Relaxed point defects in InSCl (R3m)

Each is one defect in a periodic cell, named by the atoms that it adds and removes. Nearby atoms may have rearranged, and its site needn't be the most stable one. Unless it was free, the lattice is the bulk crystal's, which may come from another functional.

F in place of one S atom (Cl16FIn16S15, charge +1), relaxed in r2SCAN+rVV10:
48
Lattice="7.5732 -4.3724 -5.933 0 8.7448 -5.933 7.5732 4.3724 5.933" pbc="T T T"
Cl 7.574 2.199 -10.324
Cl 5.683 5.458 -10.318
Cl 9.466 5.462 -10.31
S 7.575 -2.181 -7.281
S 1.906 7.636 -7.281
S 13.243 7.641 -7.27
S 5.744 1.185 -7.158
S 9.405 1.182 -7.163
S 3.91 4.37 -7.167
S 11.242 4.374 -7.17
S 5.731 7.546 -7.177
S 9.422 7.538 -7.182
F 7.573 4.371 -6.465
In 7.577 2.167 -5.786
In 5.663 5.48 -5.788
In 9.484 5.475 -5.79
Cl 3.803 0.008 -4.362
Cl 11.344 0.008 -4.361
Cl 1.906 3.297 -4.354
Cl 13.244 3.292 -4.357
Cl 5.682 9.823 -4.375
Cl 9.466 9.83 -4.363
Cl 7.575 -0.043 -4.289
Cl 5.752 3.323 -4.264
Cl 9.399 3.327 -4.257
Cl 7.575 6.474 -4.262
Cl 3.75 6.582 -4.285
Cl 11.4 6.584 -4.294
S 3.8 2.184 -1.315
S 7.573 2.182 -1.317
S 11.352 2.189 -1.319
S 5.681 5.466 -1.317
S 9.465 5.458 -1.323
S 7.578 8.724 -1.316
In 3.787 -0.019 -0.12
In 7.581 0.027 -0.095
In 11.354 -0.013 -0.123
In 1.884 3.278 -0.121
In 5.685 3.283 -0.091
In 9.464 3.278 -0.091
In 13.267 3.278 -0.119
In 3.821 6.539 -0.074
In 7.577 6.547 -0.085
In 11.32 6.534 -0.078
In 5.671 9.833 -0.125
In 9.482 9.836 -0.125
Cl 7.575 4.377 1.58
In 7.58 4.369 5.805

F in place of one S atom (Cl16FIn16S15, charge -1), loosely relaxed in r2SCAN+rVV10:
48
Lattice="7.5732 -4.3724 -5.933 0 8.7448 -5.933 7.5732 4.3724 5.933" pbc="T T T"
Cl 5.75 5.52 -10.284
Cl 9.428 5.496 -10.269
Cl 7.591 2.313 -10.223
S 7.577 -2.243 -7.292
S 5.684 1.01 -7.286
S 9.475 1.01 -7.261
F 7.664 3.687 -7.233
S 1.92 7.645 -7.237
S 13.224 7.641 -7.241
S 5.7 7.717 -7.232
S 9.421 7.652 -7.227
S 3.927 4.431 -7.127
S 11.139 4.462 -7.066
In 6.084 5.4 -6.205
In 8.932 5.375 -6.141
In 7.57 1.957 -5.977
In 11.316 8.696 -5.993
In 1.979 5.518 -5.905
In 13.131 5.526 -5.888
Cl 7.587 -0.143 -4.354
Cl 3.815 0 -4.373
Cl 11.337 0.021 -4.362
Cl 5.778 3.031 -4.364
Cl 9.287 3.123 -4.357
Cl 1.965 3.292 -4.325
Cl 13.158 3.282 -4.311
Cl 3.711 6.688 -4.279
Cl 11.526 6.751 -4.234
Cl 7.744 7.191 -4.005
S 11.338 2.128 -1.346
S 3.81 2.153 -1.314
S 5.662 5.494 -1.299
S 9.479 5.494 -1.288
S 7.574 2.2 -1.204
S 7.543 8.841 -1.103
In 1.899 3.194 -0.121
In 13.239 3.189 -0.146
In 5.649 3.307 -0.055
In 9.514 3.298 -0.079
In 3.734 6.579 -0.108
In 7.565 6.579 -0.073
In 11.419 6.564 -0.106
In 3.808 -0.025 -0.042
In 7.573 0.013 -0.002
Cl 5.565 1.234 1.642
Cl 9.62 1.269 1.623
Cl 7.564 4.483 1.604
In 7.569 4.328 5.824

F in place of one S atom (Cl16FIn16S15, charge -3), loosely relaxed in r2SCAN+rVV10:
48
Lattice="7.5732 -4.3724 -5.933 0 8.7448 -5.933 7.5732 4.3724 5.933" pbc="T T T"
Cl 9.335 5.405 -10.23
S 7.584 -2.179 -7.305
S 5.832 1.082 -7.303
S 11.372 4.424 -7.33
S 9.524 7.628 -7.334
S 1.908 7.661 -7.291
S 3.898 4.537 -7.247
S 9.365 1.172 -6.98
S 5.713 7.466 -6.958
F 7.916 4.59 -6.663
In 9.372 -1.05 -5.926
In 9.611 5.545 -5.938
In 3.804 8.623 -5.926
In 7.43 2.421 -5.256
In 5.835 5.218 -5.153
Cl 15.043 6.623 -4.469
Cl 13.25 9.715 -4.462
Cl 11.62 6.701 -4.447
Cl 11.458 0.054 -4.288
Cl 5.783 9.892 -4.284
Cl 7.49 -0.471 -4.186
Cl 10.022 3.68 -4.186
Cl 3.32 6.749 -4.164
Cl 8.238 6.848 -4.181
Cl 4.487 2.584 -4.05
S 11.389 2.181 -1.458
S 7.602 8.769 -1.451
S 7.573 2.195 -1.316
S 5.69 5.458 -1.313
S 9.486 5.477 -1.238
S 3.734 2.137 -1.055
In 11.513 6.649 -0.46
In 11.434 0.016 -0.255
In 5.738 9.896 -0.264
In 13.252 3.32 -0.168
In 9.511 9.821 -0.152
In 7.61 -0.041 -0.137
In 9.538 3.24 -0.123
In 3.775 6.606 -0.122
In 7.575 6.637 -0.113
In 5.692 3.285 -0.018
Cl 9.492 1.102 1.473
Cl 5.692 7.67 1.478
Cl 11.376 3.848 1.59
Cl 7.586 4.367 1.569
Cl 9.025 7.917 1.599
S 5.747 3.32 4.437
In 7.597 4.392 5.777

F in place of one S atom (Cl16FIn16S15, charge -2, atomic moments summing to 0.7 μB), loosely relaxed in r2SCAN+rVV10:
48
Lattice="7.5732 -4.3724 -5.933 0 8.7448 -5.933 7.5732 4.3724 5.933" pbc="T T T"
Cl 5.687 5.38 -10.332
Cl 9.345 5.412 -10.199
S 5.709 1.094 -7.283
S 3.817 4.42 -7.269
S 11.407 4.417 -7.307
S 9.536 7.661 -7.306
S 7.579 -2.156 -7.242
S 1.921 7.643 -7.238
S 9.368 1.194 -7.031
F 8.06 4.624 -6.965
S 5.725 7.478 -7.026
In 9.382 -1.03 -5.885
In 9.661 5.57 -5.948
In 3.814 8.623 -5.891
In 7.418 2.523 -5.77
In 5.919 5.132 -5.746
Cl 13.248 3.31 -4.396
Cl 15.076 6.604 -4.405
Cl 11.572 6.678 -4.403
Cl 9.495 9.819 -4.398
Cl 11.391 0.056 -4.279
Cl 5.749 9.83 -4.279
Cl 7.495 -0.252 -4.22
Cl 9.846 3.598 -4.241
Cl 3.517 6.635 -4.206
Cl 8.06 6.722 -4.245
Cl 4.743 2.764 -3.983
S 11.386 2.209 -1.39
S 7.619 8.755 -1.39
S 7.569 2.18 -1.281
S 5.673 5.453 -1.275
S 9.453 5.456 -1.206
S 3.721 2.132 -1.047
In 11.445 0.036 -0.205
In 11.406 6.595 -0.243
In 5.756 9.89 -0.218
In 7.62 -0.047 -0.103
In 9.509 3.23 -0.065
In 13.252 3.329 -0.092
In 3.776 6.619 -0.089
In 7.55 6.619 -0.068
In 9.512 9.819 -0.081
In 5.683 3.273 -0.01
Cl 11.341 3.988 1.625
Cl 7.544 4.348 1.614
Cl 9.115 7.825 1.628
S 5.753 3.323 4.5
In 7.614 4.399 5.816

F in place of one S atom (Cl16FIn16S15, atomic moments summing to 0.7 μB), loosely relaxed in r2SCAN+rVV10:
48
Lattice="7.5732 -4.3724 -5.933 0 8.7448 -5.933 7.5732 4.3724 5.933" pbc="T T T"
Cl 7.523 2.22 -10.343
Cl 5.687 5.46 -10.343
Cl 9.418 5.486 -10.326
S 7.561 -2.167 -7.301
S 1.867 7.662 -7.334
S 13.233 7.654 -7.311
S 5.758 1.177 -7.199
S 9.399 1.186 -7.154
S 3.815 4.362 -7.214
S 11.245 4.379 -7.174
S 9.44 7.544 -7.226
S 5.692 7.628 -7.219
F 7.698 4.311 -6.454
In 7.569 2.163 -5.764
In 5.634 5.493 -5.781
In 9.488 5.484 -5.792
Cl 3.802 -0.058 -4.368
Cl 11.37 0.014 -4.373
Cl 1.868 3.292 -4.357
Cl 13.245 3.265 -4.377
Cl 5.66 9.846 -4.371
Cl 9.533 9.854 -4.38
Cl 7.602 -0.102 -4.305
Cl 11.455 6.585 -4.322
Cl 3.501 6.715 -4.294
Cl 5.709 2.959 -4.176
Cl 9.437 3.301 -4.234
Cl 7.87 6.702 -4.202
S 11.359 2.195 -1.363
S 3.77 2.2 -1.322
S 7.596 2.16 -1.297
S 5.689 5.457 -1.348
S 9.504 5.455 -1.294
S 7.555 8.747 -1.317
In 11.349 0.002 -0.162
In 3.755 -0.014 -0.142
In 7.576 -0.022 -0.086
In 1.867 3.285 -0.121
In 5.687 3.266 -0.117
In 9.483 3.269 -0.09
In 13.251 3.291 -0.143
In 3.829 6.539 -0.088
In 7.591 6.553 -0.116
In 11.372 6.566 -0.06
In 5.657 9.858 -0.135
In 9.47 9.868 -0.144
Cl 7.549 4.385 1.56
In 7.561 4.38 5.773

F in place of one S atom (Cl16FIn16S15, charge +1), relaxed in HSE06:
48
Lattice="7.5732 -4.3724 -5.933 0 8.7448 -5.933 7.5732 4.3724 5.933" pbc="T T T"
Cl 7.575 2.196 -10.331
Cl 5.683 5.468 -10.325
Cl 9.465 5.467 -10.323
S 7.574 -2.182 -7.244
S 5.746 1.178 -7.151
S 3.902 4.372 -7.153
S 11.249 4.373 -7.154
S 5.727 7.543 -7.155
S 9.424 7.544 -7.156
S 1.908 7.637 -7.247
S 13.243 7.639 -7.246
S 9.402 1.18 -7.149
F 7.576 4.365 -6.471
In 7.573 2.159 -5.788
In 5.661 5.473 -5.791
In 9.49 5.473 -5.792
Cl 3.797 0.021 -4.373
Cl 11.351 0.02 -4.374
Cl 1.917 3.287 -4.375
Cl 13.233 3.286 -4.375
Cl 5.691 9.823 -4.379
Cl 9.457 9.826 -4.379
Cl 7.574 -0.041 -4.299
Cl 5.768 3.331 -4.276
Cl 9.384 3.33 -4.279
Cl 7.575 6.467 -4.289
Cl 3.757 6.584 -4.305
Cl 11.393 6.585 -4.307
S 3.796 2.186 -1.299
S 7.576 2.196 -1.312
S 11.354 2.187 -1.3
S 5.689 5.455 -1.304
S 9.46 5.453 -1.306
S 7.575 8.725 -1.297
In 3.793 -0.011 -0.118
In 7.576 0.039 -0.11
In 11.356 -0.01 -0.119
In 1.889 3.283 -0.118
In 5.684 3.276 -0.093
In 9.466 3.276 -0.093
In 13.26 3.283 -0.117
In 3.823 6.533 -0.093
In 7.576 6.548 -0.09
In 11.326 6.53 -0.094
In 5.671 9.831 -0.123
In 9.479 9.83 -0.124
Cl 7.574 4.38 1.559
In 7.577 4.365 5.817

F in place of one S atom (Cl16FIn16S15, atomic moments summing to 0.7 μB), loosely relaxed in HSE06:
48
Lattice="7.5732 -4.3724 -5.933 0 8.7448 -5.933 7.5732 4.3724 5.933" pbc="T T T"
Cl 5.683 5.472 -10.353
Cl 7.517 2.227 -10.332
Cl 9.403 5.497 -10.332
S 7.563 -2.174 -7.273
S 13.232 7.647 -7.285
S 1.872 7.665 -7.299
S 5.76 1.166 -7.193
S 3.813 4.37 -7.168
S 9.446 7.544 -7.206
S 5.692 7.623 -7.178
S 9.407 1.173 -7.136
S 11.256 4.38 -7.139
F 7.727 4.28 -6.453
In 7.573 2.154 -5.779
In 9.488 5.481 -5.788
In 5.611 5.506 -5.731
Cl 3.801 -0.049 -4.376
Cl 11.367 0.029 -4.37
Cl 1.879 3.29 -4.366
Cl 13.235 3.265 -4.373
Cl 5.674 9.86 -4.368
Cl 9.524 9.859 -4.384
Cl 7.596 -0.108 -4.32
Cl 11.468 6.593 -4.328
Cl 3.488 6.737 -4.287
Cl 5.727 2.945 -4.199
Cl 9.442 3.302 -4.246
Cl 7.894 6.696 -4.205
S 3.775 2.196 -1.284
S 7.595 2.164 -1.261
S 11.357 2.185 -1.342
S 5.689 5.453 -1.314
S 9.492 5.454 -1.263
S 7.554 8.74 -1.286
In 11.35 -0.005 -0.154
In 13.247 3.289 -0.15
In 3.761 -0.015 -0.127
In 7.584 -0.025 -0.084
In 1.869 3.282 -0.111
In 5.687 3.267 -0.097
In 9.491 3.267 -0.081
In 3.824 6.535 -0.08
In 7.584 6.552 -0.098
In 11.379 6.555 -0.07
In 5.665 9.856 -0.118
In 9.458 9.868 -0.132
Cl 7.557 4.389 1.557
In 7.557 4.373 5.782

F in place of one S atom (Cl16FIn16S15, charge -1), loosely relaxed in HSE06:
48
Lattice="7.5732 -4.3724 -5.933 0 8.7448 -5.933 7.5732 4.3724 5.933" pbc="T T T"
Cl 5.748 5.529 -10.284
Cl 9.436 5.513 -10.273
Cl 7.597 2.321 -10.24
S 7.585 -2.251 -7.272
S 5.675 0.989 -7.274
S 9.479 0.99 -7.253
F 7.661 3.637 -7.243
S 1.916 7.64 -7.22
S 13.23 7.639 -7.224
S 5.698 7.726 -7.224
S 9.421 7.655 -7.219
S 3.945 4.436 -7.113
S 11.123 4.462 -7.049
In 6.086 5.421 -6.231
In 8.917 5.381 -6.18
In 7.568 1.934 -5.983
In 11.319 8.689 -5.997
In 1.985 5.516 -5.91
In 13.121 5.521 -5.9
Cl 7.587 -0.151 -4.357
Cl 3.821 0.011 -4.381
Cl 11.343 0.035 -4.364
Cl 5.797 3.03 -4.387
Cl 9.26 3.125 -4.387
Cl 1.979 3.301 -4.34
Cl 13.135 3.287 -4.333
Cl 3.682 6.7 -4.287
Cl 11.55 6.756 -4.246
Cl 7.724 7.238 -4.017
S 3.808 2.144 -1.301
S 11.343 2.118 -1.331
S 5.658 5.491 -1.275
S 9.491 5.49 -1.26
S 7.577 2.207 -1.17
S 7.546 8.833 -1.075
In 1.907 3.189 -0.117
In 13.242 3.177 -0.147
In 5.638 3.303 -0.053
In 9.527 3.291 -0.07
In 3.724 6.573 -0.111
In 7.568 6.571 -0.076
In 11.433 6.564 -0.102
In 3.802 -0.03 -0.041
In 7.573 0.013 -0.003
Cl 5.536 1.247 1.634
Cl 9.657 1.283 1.621
Cl 7.557 4.498 1.588
In 7.571 4.326 5.833

F in place of one S atom (Cl16FIn16S15, charge -2, atomic moments summing to 0.7 μB), loosely relaxed in HSE06:
48
Lattice="7.5732 -4.3724 -5.933 0 8.7448 -5.933 7.5732 4.3724 5.933" pbc="T T T"
Cl 9.33 5.411 -10.202
S 5.714 1.081 -7.28
S 3.8 4.417 -7.271
S 11.426 4.419 -7.293
S 9.55 7.674 -7.294
S 7.585 -2.161 -7.219
S 1.921 7.647 -7.216
S 9.365 1.192 -7.015
F 8.102 4.649 -6.988
S 5.723 7.486 -7.016
In 9.673 5.577 -5.958
In 9.38 -1.025 -5.887
In 3.818 8.621 -5.896
In 7.411 2.524 -5.786
In 5.905 5.128 -5.773
Cl 13.243 3.305 -4.405
Cl 15.062 6.603 -4.404
Cl 11.576 6.683 -4.411
Cl 13.25 9.744 -4.399
Cl 9.489 9.817 -4.407
Cl 11.393 0.062 -4.291
Cl 9.85 3.613 -4.266
Cl 8.068 6.717 -4.271
Cl 5.759 9.831 -4.292
Cl 7.5 -0.258 -4.236
Cl 3.512 6.648 -4.228
Cl 4.704 2.737 -3.996
S 11.391 2.206 -1.376
S 7.615 8.759 -1.378
S 5.767 12.073 -1.413
S 7.57 2.18 -1.257
S 5.677 5.452 -1.254
S 9.447 5.451 -1.17
S 3.724 2.136 -1.018
In 11.415 6.592 -0.253
In 11.453 0.038 -0.205
In 5.761 9.896 -0.216
In 7.624 -0.052 -0.111
In 9.512 3.218 -0.058
In 13.256 3.324 -0.096
In 3.775 6.619 -0.097
In 7.544 6.627 -0.061
In 9.508 9.819 -0.088
In 5.685 3.273 -0.004
Cl 11.346 3.95 1.62
Cl 7.532 4.344 1.602
Cl 9.084 7.849 1.623
In 7.617 4.399 5.835

F in place of one S atom (Cl16FIn16S15, charge -3), loosely relaxed in HSE06:
48
Lattice="7.5732 -4.3724 -5.933 0 8.7448 -5.933 7.5732 4.3724 5.933" pbc="T T T"
Cl 9.33 5.411 -10.254
S 7.583 -2.185 -7.285
S 5.816 1.064 -7.313
S 11.387 4.422 -7.311
S 3.868 4.526 -7.267
S 9.538 7.643 -7.318
S 1.905 7.657 -7.277
S 9.382 1.171 -6.98
S 5.719 7.491 -6.961
F 7.958 4.617 -6.665
In 9.372 -1.043 -5.942
In 9.633 5.559 -5.937
In 3.807 8.621 -5.948
In 7.42 2.412 -5.262
In 5.811 5.219 -5.162
Cl 15.024 6.625 -4.464
Cl 13.248 9.696 -4.459
Cl 11.62 6.705 -4.448
Cl 11.472 0.052 -4.294
Cl 5.79 9.903 -4.294
Cl 7.499 -0.486 -4.21
Cl 10.023 3.683 -4.208
Cl 3.309 6.769 -4.193
Cl 8.235 6.846 -4.204
Cl 4.445 2.559 -4.066
S 11.389 2.177 -1.444
S 7.593 8.771 -1.437
S 7.58 2.205 -1.291
S 5.703 5.453 -1.285
S 9.474 5.468 -1.202
S 3.741 2.144 -1.033
In 11.508 6.645 -0.47
In 11.448 0.018 -0.252
In 5.741 9.902 -0.261
In 13.251 3.321 -0.173
In 9.509 9.816 -0.16
In 7.618 -0.037 -0.143
In 9.545 3.229 -0.108
In 3.782 6.605 -0.124
In 7.57 6.647 -0.102
In 5.699 3.283 -0.004
Cl 9.486 1.098 1.471
Cl 5.689 7.667 1.476
Cl 11.385 3.809 1.592
Cl 7.585 4.373 1.565
Cl 8.995 7.943 1.598
S 5.753 3.32 4.449
In 7.598 4.387 5.787
